Relaxed crystal structures

CaMn2Ga2C (P4/mmm), relaxed in r2SCAN:
{"group": "P4/mmm", "cell": {"a": 4.029, "c": 5.649}, "sites": [["Ca", "1a", 0, 0, 0], ["Mn", "2e", 0, 0.5, 0.5], ["Ga", "2h", 0.5, 0.5, 0.2191], ["C", "1b", 0, 0, 0.5]]}
